Relaxed structures from a DFT study of one added water molecule (whole or as two hydroxyls) in amorphous InGaZnO4 of low density (5.24 g/cm³)

They can include metastable forms and reference structures, such as a clean host or a free molecule. Learned potentials proposed many of the starting structures, and made any amorphous part.

A periodic cell (Ga24H2In24O97Zn24), relaxed in r2SCAN:
171
Lattice="13.4297 0 0 0 13.4297 0 0 0 13.4297" pbc="T T T"
Zn 4.271 5.936 0.038
O 4.171 2.024 0.069
In 7.737 5.202 0.085
O 5.377 10.079 0.208
O 6.979 1.79 0.34
O 8.755 9.73 0.404
O 12.498 2.475 0.643
O 11.369 7.958 0.83
O 9.957 1.583 0.868
Ga 9.592 11.219 1.099
O 1.921 0.064 1.246
O 1.848 3.001 1.342
O 8.447 6.464 1.532
In 9.485 8.188 1.608
O 5.045 12.777 1.629
O 3.527 5.329 1.661
Ga 4.783 10.867 1.677
O 12.448 13.22 1.708
O 8.01 3.83 1.774
In 13.222 8.218 1.82
In 0.492 1.369 1.985
Ga 6.713 2.589 2.036
Ga 3.497 3.516 2.072
In 11.086 2.915 2.167
O 8.57 12.282 2.187
O 3.109 10.67 2.263
Zn 9.25 0.587 2.389
O 10.731 10.522 2.375
O 1.677 7.796 2.556
Zn 2.876 12.588 2.558
O 5.106 2.962 2.792
O 6.221 10.653 2.827
Zn 12.361 11.626 2.835
O 10.792 4.795 2.875
Zn 8.845 5.126 2.929
O 7.481 1.237 3.028
In 6.639 12.737 3.001
O 0.026 9.958 3.11
In 2.393 6.028 3.299
O 12.069 7.412 3.449
Zn 2.055 9.521 3.353
O 12.689 2.368 3.494
O 0.45 5.012 3.497
O 8.702 8.541 3.51
O 1.645 1.57 3.848
O 10.091 1.621 3.8
Ga 12.15 5.615 3.835
O 2.906 3.953 3.867
Zn 9.665 10.277 3.937
Ga 1.097 3.348 4.182
Ga 6.692 9.691 4.272
O 3.008 12.571 4.432
O 12.107 12.792 4.523
Ga 11.719 1.155 4.578
O 6.247 7.959 4.599
O 8.082 5.481 4.668
Ga 7.991 7.303 4.734
Zn 4.593 3.275 4.795
Zn 8.202 1.268 4.897
In 12.653 8.817 4.861
O 3.407 6.594 5.01
O 6.622 13.119 5.05
O 8.12 10.64 5.101
Ga 2.631 0.761 5.169
O 2.862 9.371 5.204
O 10.992 9.999 5.383
Zn 4.494 8.193 5.455
Zn 3.654 11.159 5.482
O 4.231 1.537 5.578
O 6.754 2.48 5.574
O 5.474 10.409 5.616
O 11.878 5.48 5.653
O 0.933 3.635 5.976
O 0.506 7.577 6.028
O 0.249 10.272 6.099
Ga 6.826 11.599 6.179
O 11.738 1.919 6.272
In 7.541 4.216 6.271
O 8.775 7.845 6.29
In 12.172 11.692 6.273
Ga 5.784 0.97 6.375
O 8.808 0.445 6.528
O 4.738 4.38 6.533
Ga 1.574 9.061 6.529
Zn 11.117 4.059 6.614
Ga 3.57 5.814 6.643
O 1.718 0.839 6.749
In 0.276 5.534 6.714
In 9.527 9.763 6.9
O 9.369 3.55 7.014
Zn 10.004 1.738 7.284
In 0.169 2.16 7.26
O 4.565 7.349 7.357
O 3.061 11.541 7.38
O 5.846 12.697 7.363
O 7.85 10.86 7.728
O 10.563 11.532 7.686
O 7.195 5.589 7.785
O 2.114 5.705 7.757
O 13.045 12.863 7.787
O 12.628 3.982 7.993
O 5.697 1.741 8.144
In 8.947 6.807 8.067
Zn 4.847 3.438 8.19
In 8.831 12.705 8.224
In 1.626 12.799 8.205
O 2.041 8.866 8.265
Ga 4.654 11.631 8.253
Ga 6.008 6.867 8.364
O 10.123 8.563 8.491
O 5.293 10.022 8.829
O 10.348 0.663 8.941
Zn 1.323 7.164 8.898
O 12.945 6.621 8.996
O 7.412 7.937 9.063
Zn 11.656 12.603 9.064
O 0.789 1.615 9.248
O 10.138 5.794 9.41
In 3.775 8.654 9.381
Ga 5.802 0.653 9.62
H 1.427 2.263 9.576
In 7.274 9.988 9.616
O 4.424 12.75 9.718
O 7.404 13.142 9.703
In 11.32 7.644 9.807
O 4.418 3.987 9.904
In 12.432 4.774 9.896
O 5.151 6.951 10.03
O 1.617 12.448 10.285
Zn 3.618 5.64 10.443
Zn 10.477 1.685 10.525
O 2.454 7.213 10.456
O 8.876 11.103 10.617
H 12.88 11.201 10.595
O 12.087 11.74 10.702
O 10.931 3.562 10.796
Zn 0.49 0.539 10.952
Zn 6.93 7.236 10.993
Ga 3.269 11.964 10.988
O 3.525 10.093 11.076
O 5.739 1.47 11.246
Ga 9.768 5.119 11.21
Ga 8.253 12.752 11.333
O 11.519 8.949 11.395
O 0.162 4.145 11.503
O 6.457 9.126 11.469
Zn 10.613 10.662 11.524
O 12.132 1.054 11.583
O 11.412 6.171 11.599
O 9.134 0.909 11.735
O 8.365 6.284 11.735
In 4.889 3.288 11.864
O 1.634 1.601 12.109
Zn 12.233 2.985 12.245
O 3.205 4.733 12.193
Ga 4.677 9.195 12.243
Zn 1.985 7.593 12.304
O 8.972 3.837 12.475
O 3.734 12.787 12.535
Ga 12.001 7.616 12.599
O 7.058 12.263 12.606
In 1.623 3.598 12.803
O 3.824 7.711 12.847
O 5.821 4.9 12.865
Zn 7.184 10.332 12.971
O 10.361 11.96 13.039
In 5.619 0.291 13.106
Ga 8.639 2.129 13.052
O 0.341 7.729 13.166
Ga 2.787 0.791 13.26
In 11.471 0.267 13.386

A periodic cell (Ga24H2In24O97Zn24), relaxed in HSE06:
171
Lattice="13.4297 0 0 0 13.4297 0 0 0 13.4297" pbc="T T T"
O 4.198 2.016 0.038
Zn 4.264 5.939 0.046
In 7.717 5.173 0.058
O 5.389 10.061 0.222
O 7.005 1.756 0.361
O 8.741 9.742 0.429
O 12.528 2.514 0.669
O 11.349 7.968 0.837
O 9.989 1.599 0.861
Ga 9.584 11.226 1.122
O 1.942 0.093 1.254
O 1.879 3.004 1.326
O 8.426 6.443 1.485
In 9.445 8.158 1.563
O 5.066 12.781 1.625
O 3.535 5.347 1.681
Ga 4.8 10.879 1.673
O 12.485 13.236 1.698
O 7.978 3.835 1.758
In 13.211 8.225 1.812
In 0.51 1.388 1.982
Ga 6.702 2.584 2.035
Ga 3.498 3.541 2.088
O 8.536 12.336 2.121
In 11.12 2.908 2.182
O 3.129 10.675 2.257
Zn 9.235 0.626 2.378
O 10.718 10.586 2.412
O 1.663 7.79 2.54
Zn 2.877 12.584 2.56
O 5.099 2.964 2.789
O 6.217 10.671 2.845
Zn 12.361 11.645 2.84
O 10.79 4.779 2.876
Zn 8.835 5.124 2.903
In 6.648 12.751 2.998
O 7.476 1.256 3.051
O 0.02 9.949 3.095
In 2.373 6.033 3.289
Zn 2.057 9.518 3.323
O 12.107 7.401 3.445
O 12.706 2.357 3.506
O 0.448 5.001 3.483
O 8.784 8.467 3.498
O 10.119 1.614 3.795
Ga 12.151 5.608 3.824
O 1.65 1.581 3.856
O 2.898 3.962 3.867
Zn 9.678 10.196 3.958
Ga 1.099 3.353 4.184
Ga 6.64 9.721 4.305
O 2.973 12.567 4.44
O 12.122 12.789 4.547
Ga 11.735 1.148 4.589
O 6.255 7.975 4.58
O 8.08 5.486 4.659
Ga 7.997 7.309 4.733
Zn 4.569 3.274 4.807
In 12.663 8.806 4.848
Zn 8.193 1.263 4.914
O 3.37 6.577 5.005
O 6.64 13.121 5.048
O 8.111 10.609 5.099
Ga 2.621 0.758 5.176
O 2.865 9.359 5.192
Zn 4.482 8.15 5.428
O 11.002 9.959 5.409
Zn 3.63 11.156 5.493
O 4.234 1.517 5.565
O 6.766 2.488 5.618
O 11.893 5.469 5.641
O 5.467 10.441 5.636
O 0.941 3.657 5.974
O 0.491 7.575 6.038
O 0.259 10.254 6.068
Ga 6.843 11.608 6.179
O 11.774 1.915 6.285
In 7.591 4.218 6.262
O 8.759 7.845 6.302
In 12.18 11.658 6.267
Ga 5.78 0.976 6.383
O 8.843 0.439 6.526
O 4.677 4.364 6.546
Ga 1.577 9.046 6.514
Zn 11.144 4.053 6.617
Ga 3.544 5.809 6.641
In 0.274 5.543 6.708
O 1.71 0.849 6.763
In 9.529 9.75 6.915
O 9.395 3.542 7.009
Zn 10.034 1.728 7.292
In 0.195 2.202 7.26
O 4.568 7.328 7.323
O 3.078 11.568 7.393
O 5.863 12.704 7.359
O 7.86 10.865 7.732
O 10.558 11.521 7.667
O 7.194 5.592 7.76
O 2.089 5.724 7.755
O 13.067 12.768 7.793
O 12.65 4.011 8.004
O 5.663 1.734 8.149
In 8.93 6.814 8.077
Zn 4.81 3.425 8.199
O 2.06 8.866 8.247
In 8.846 12.707 8.211
In 1.627 12.793 8.198
Ga 5.998 6.862 8.341
Ga 4.674 11.642 8.253
O 10.115 8.551 8.497
O 5.288 10.026 8.834
O 10.367 0.644 8.948
Zn 1.312 7.182 8.902
O 12.937 6.632 9.057
O 7.394 7.936 9.053
Zn 11.659 12.565 9.05
O 0.767 1.643 9.246
O 10.116 5.802 9.411
In 3.768 8.669 9.391
Ga 5.818 0.663 9.625
H 1.418 2.276 9.568
In 7.264 9.979 9.607
O 4.466 12.738 9.732
O 7.436 13.182 9.679
In 11.296 7.633 9.819
O 4.387 3.988 9.912
In 12.439 4.775 9.915
O 5.133 6.959 9.998
O 1.648 12.479 10.274
Zn 10.492 1.664 10.539
Zn 3.608 5.655 10.457
O 2.449 7.242 10.457
O 8.842 11.09 10.63
H 12.86 11.168 10.606
O 12.078 11.717 10.701
O 10.935 3.561 10.793
Zn 0.509 0.563 10.958
Zn 6.915 7.236 10.979
Ga 3.286 11.976 10.987
O 3.535 10.103 11.083
O 5.759 1.489 11.242
Ga 9.758 5.11 11.203
Ga 8.237 12.757 11.313
O 11.483 8.932 11.399
O 0.154 4.151 11.523
O 6.447 9.124 11.462
Zn 10.6 10.661 11.537
O 12.143 1.049 11.62
O 11.386 6.169 11.612
O 9.142 0.888 11.747
O 8.335 6.252 11.715
In 4.876 3.292 11.851
O 1.653 1.619 12.113
O 3.192 4.739 12.203
Zn 12.225 2.989 12.265
Zn 1.971 7.626 12.305
Ga 4.676 9.199 12.254
O 8.958 3.82 12.458
O 3.74 12.799 12.533
Ga 11.978 7.616 12.607
O 7.027 12.265 12.563
In 1.621 3.603 12.802
O 3.815 7.719 12.845
O 5.806 4.894 12.851
Zn 7.184 10.34 12.953
In 5.625 0.302 13.095
Ga 8.648 2.116 13.054
O 10.387 11.941 13.068
O 0.317 7.753 13.165
Ga 2.802 0.804 13.261
In 11.476 0.247 13.4

A periodic cell (Ga24H2In24O97Zn24), relaxed in r2SCAN:
171
Lattice="13.4297 0 0 0 13.4297 0 0 0 13.4297" pbc="T T T"
In 11.494 0.224 0.057
Zn 4.325 5.896 0.118
O 4.165 2.076 0.174
O 8.913 9.695 0.212
O 5.425 10.047 0.248
O 7.012 1.772 0.368
O 12.476 2.368 0.817
O 11.406 7.851 0.758
O 9.956 1.502 0.989
Ga 9.627 11.189 1.123
O 1.936 0.04 1.284
O 8.548 6.429 1.417
O 1.826 2.932 1.491
In 9.57 8.166 1.596
O 8.008 3.825 1.748
O 3.511 5.204 1.676
Ga 4.788 10.867 1.69
O 5.065 12.776 1.671
In 13.25 8.057 1.768
O 12.461 13.107 1.787
In 0.49 1.27 2.113
Ga 6.751 2.56 2.067
Ga 3.534 3.392 2.131
O 8.574 12.195 2.215
O 3.108 10.65 2.255
In 11.094 2.779 2.369
O 10.703 10.367 2.369
Zn 9.305 0.467 2.509
O 1.702 7.675 2.544
Zn 2.882 12.568 2.617
Zn 12.394 11.474 2.847
O 5.142 2.862 2.854
Zn 8.835 5.133 2.893
O 6.208 10.653 2.862
O 10.75 4.669 3.013
O 0.032 9.808 3.003
O 7.539 1.207 3.055
In 6.643 12.723 3.053
In 2.372 5.907 3.33
Zn 2.06 9.445 3.298
O 12.067 7.262 3.398
O 8.734 8.466 3.466
O 12.705 2.224 3.686
O 0.41 4.921 3.696
O 1.699 1.487 3.939
O 2.932 3.869 3.931
O 10.142 1.445 3.96
Ga 12.073 5.511 3.988
Zn 9.663 10.172 3.973
Ga 1.13 3.246 4.286
Ga 6.621 9.721 4.34
O 6.21 7.966 4.535
O 3.066 12.536 4.482
O 12.149 12.58 4.537
O 8.01 5.486 4.616
Ga 11.786 0.938 4.745
Ga 7.95 7.303 4.697
In 12.669 8.663 4.787
Zn 8.177 1.28 4.935
Zn 4.628 3.16 4.863
O 3.403 6.512 5.012
O 8.107 10.614 5.117
O 6.65 13.109 5.098
O 2.915 9.308 5.151
Ga 2.617 0.664 5.319
Zn 4.482 8.111 5.413
O 11.003 9.788 5.379
O 6.663 2.518 5.538
Zn 3.627 11.107 5.557
O 5.473 10.421 5.692
O 4.191 1.487 5.78
O 11.765 5.547 5.819
O 0.339 10.151 5.84
O 0.547 7.485 6.009
O 0.984 3.594 6.08
In 7.49 4.24 6.246
Ga 6.824 11.6 6.249
O 8.642 7.89 6.281
In 12.19 11.442 6.273
Ga 5.835 0.974 6.468
Ga 1.607 8.987 6.456
O 11.846 1.352 6.551
O 4.757 4.339 6.603
Ga 3.598 5.763 6.646
O 8.565 0.711 6.713
In 0.245 5.492 6.685
O 1.543 0.684 6.799
O 9.351 3.639 6.941
In 9.47 9.78 6.887
Zn 10.029 1.878 7.205
Zn 10.877 4.641 7.345
O 4.546 7.323 7.337
In 0.217 2.24 7.434
O 3.052 11.56 7.438
O 10.389 11.629 7.364
O 5.849 12.712 7.426
O 7.162 5.596 7.788
O 2.12 5.667 7.752
O 7.82 10.886 7.791
In 8.876 6.865 8.048
O 12.581 4.024 8.075
O 13.041 11.892 8.089
O 5.794 1.755 8.235
O 2.076 8.853 8.202
In 8.872 12.77 8.211
Zn 4.873 3.403 8.26
Ga 4.636 11.661 8.302
In 1.485 12.675 8.313
Ga 5.979 6.876 8.357
O 10.135 8.545 8.461
Zn 11.965 13.36 8.533
H 1.869 4.459 8.641
O 5.264 10.019 8.839
O 10.323 0.764 8.939
Zn 1.356 7.198 8.86
O 0.091 1.027 9.112
O 10.178 5.677 9.141
O 13.04 6.545 9.061
O 7.375 7.958 9.067
O 1.539 3.737 9.291
In 3.759 8.689 9.414
In 7.22 10 9.642
Ga 5.887 0.634 9.69
In 11.361 7.568 9.713
H 2.352 3.502 9.785
O 4.57 12.692 9.837
O 7.498 13.133 9.77
O 4.278 3.916 9.951
O 5.162 6.926 10.038
In 12.844 4.655 10.055
O 2.478 7.226 10.441
O 1.74 12.545 10.398
Zn 3.69 5.675 10.535
Zn 10.594 1.628 10.604
O 11.101 3.531 10.766
O 8.784 10.972 10.777
Zn 0.614 0.725 10.932
Zn 6.968 7.183 10.975
Ga 9.879 5.003 11.063
O 3.567 10.084 11.146
Ga 3.338 11.973 11.069
O 5.755 1.472 11.311
O 11.423 6.16 11.433
O 11.456 8.893 11.361
Ga 8.312 12.714 11.396
O 8.428 6.129 11.548
O 6.469 9.05 11.507
O 12.189 1.019 11.717
O 9.232 0.843 11.818
In 4.882 3.276 11.919
Zn 10.206 10.22 11.891
O 0.065 4.311 11.98
O 1.718 1.712 12.145
O 3.223 4.754 12.247
Zn 2.026 7.548 12.305
Ga 4.707 9.147 12.293
Zn 12.206 2.956 12.432
O 9.107 3.744 12.46
Ga 12.027 7.544 12.518
O 3.779 12.819 12.618
O 7.107 12.262 12.684
O 5.878 4.916 12.83
O 3.852 7.657 12.881
In 1.675 3.65 13.003
Zn 7.207 10.316 12.956
Ga 8.701 2.072 13.12
O 0.358 7.644 13.107
O 10.451 11.872 13.054
In 5.653 0.283 13.162
Ga 2.797 0.812 13.316
In 7.84 5.137 13.42

A periodic cell (Ga24H2In24O97Zn24), relaxed in HSE06:
171
Lattice="13.4297 0 0 0 13.4297 0 0 0 13.4297" pbc="T T T"
In 11.515 0.217 0.073
O 4.197 2.023 0.105
Zn 4.314 5.891 0.132
O 8.906 9.714 0.231
O 5.442 10.012 0.261
O 7.028 1.739 0.383
O 12.505 2.387 0.835
O 11.383 7.879 0.775
O 9.986 1.523 0.971
Ga 9.629 11.201 1.138
O 1.959 0.056 1.296
O 8.53 6.41 1.379
O 1.867 2.938 1.465
In 9.518 8.147 1.551
O 7.96 3.834 1.738
O 3.524 5.244 1.723
Ga 4.814 10.861 1.687
O 5.084 12.762 1.665
In 13.23 8.079 1.775
O 12.501 13.126 1.783
In 0.518 1.286 2.109
Ga 6.727 2.556 2.06
Ga 3.516 3.444 2.18
O 8.549 12.249 2.151
O 3.137 10.64 2.254
In 11.13 2.774 2.377
O 10.7 10.434 2.403
Zn 9.283 0.514 2.483
O 1.675 7.676 2.539
Zn 2.899 12.552 2.614
O 5.122 2.869 2.847
Zn 8.831 5.122 2.869
O 6.221 10.658 2.872
Zn 12.393 11.496 2.859
O 10.754 4.656 3.007
O 0.026 9.809 3.01
In 6.655 12.726 3.042
O 7.522 1.223 3.067
In 2.345 5.928 3.34
Zn 2.061 9.445 3.283
O 12.091 7.259 3.409
O 8.774 8.421 3.45
O 12.723 2.218 3.69
O 0.404 4.919 3.701
O 10.165 1.446 3.94
O 1.705 1.504 3.94
O 2.913 3.892 3.954
Ga 12.067 5.511 3.984
Zn 9.68 10.114 3.99
Ga 1.118 3.249 4.298
Ga 6.608 9.73 4.353
O 6.229 7.973 4.541
O 3.021 12.526 4.489
O 8.025 5.487 4.611
O 12.161 12.584 4.564
Ga 11.795 0.94 4.748
Ga 7.965 7.302 4.701
In 12.676 8.659 4.792
Zn 8.165 1.271 4.94
Zn 4.619 3.17 4.881
O 3.381 6.511 5.013
O 8.11 10.588 5.121
O 6.665 13.102 5.088
O 2.911 9.301 5.152
Ga 2.61 0.665 5.314
Zn 4.48 8.092 5.401
O 11.013 9.764 5.405
O 6.676 2.528 5.573
Zn 3.612 11.104 5.562
O 4.203 1.467 5.74
O 5.472 10.437 5.691
O 11.774 5.536 5.816
O 0.331 10.132 5.854
O 0.536 7.479 6.017
O 0.968 3.591 6.085
In 7.547 4.237 6.237
Ga 6.835 11.598 6.243
O 8.672 7.879 6.282
In 12.191 11.425 6.275
Ga 5.825 0.969 6.461
O 11.866 1.37 6.548
Ga 1.607 8.972 6.455
O 4.698 4.327 6.619
Ga 3.573 5.765 6.647
O 8.614 0.684 6.694
In 0.247 5.485 6.666
O 1.576 0.713 6.822
In 9.478 9.769 6.903
O 9.377 3.638 6.959
Zn 10.045 1.87 7.213
O 4.549 7.305 7.317
In 0.224 2.247 7.446
Zn 10.895 4.654 7.362
O 3.058 11.569 7.447
O 10.403 11.602 7.382
O 5.851 12.706 7.408
O 2.091 5.679 7.744
O 7.166 5.601 7.754
O 7.829 10.885 7.791
O 12.605 4.046 8.093
In 8.866 6.872 8.058
O 13.06 11.91 8.063
O 5.767 1.74 8.226
O 2.091 8.839 8.195
In 8.893 12.762 8.197
Zn 4.846 3.386 8.265
Ga 5.971 6.862 8.339
Ga 4.645 11.66 8.297
In 1.495 12.682 8.302
O 10.114 8.543 8.487
Zn 11.981 13.369 8.527
H 1.855 4.46 8.639
O 5.258 10.018 8.846
O 10.331 0.752 8.946
Zn 1.346 7.198 8.871
O 0.094 1.035 9.111
O 10.169 5.695 9.144
O 13.029 6.571 9.142
O 7.357 7.953 9.053
O 1.564 3.74 9.293
In 3.754 8.69 9.421
In 7.215 9.989 9.629
Ga 5.893 0.632 9.68
In 11.339 7.575 9.738
O 7.511 13.145 9.733
H 2.399 3.527 9.757
O 4.583 12.684 9.833
O 4.258 3.91 9.962
O 5.151 6.92 10.013
In 12.829 4.669 10.07
O 2.478 7.238 10.449
O 1.751 12.538 10.377
Zn 10.584 1.625 10.614
Zn 3.687 5.678 10.563
O 11.092 3.543 10.772
O 8.756 10.97 10.784
Zn 0.609 0.709 10.929
Zn 6.953 7.182 10.961
Ga 9.868 5.008 11.074
O 3.574 10.076 11.148
Ga 3.343 11.964 11.057
O 5.788 1.48 11.291
O 11.444 8.904 11.367
Ga 8.279 12.724 11.368
O 8.396 6.104 11.537
O 11.384 6.18 11.466
O 6.46 9.047 11.493
O 12.178 1.021 11.737
O 9.214 0.832 11.813
In 4.883 3.264 11.905
Zn 10.216 10.261 11.887
O 0.069 4.299 11.971
O 1.701 1.685 12.162
O 3.221 4.736 12.267
Zn 2.007 7.587 12.307
Ga 4.708 9.141 12.301
Zn 12.205 2.956 12.442
O 9.085 3.734 12.455
Ga 12.006 7.567 12.536
O 7.069 12.262 12.637
O 3.779 12.797 12.607
O 5.859 4.9 12.823
O 3.843 7.655 12.877
Zn 7.206 10.324 12.932
In 1.676 3.622 12.976
In 5.647 0.289 13.142
Ga 8.7 2.06 13.116
O 0.334 7.68 13.118
O 10.486 11.868 13.081
Ga 2.806 0.791 13.307
In 7.813 5.112 13.404
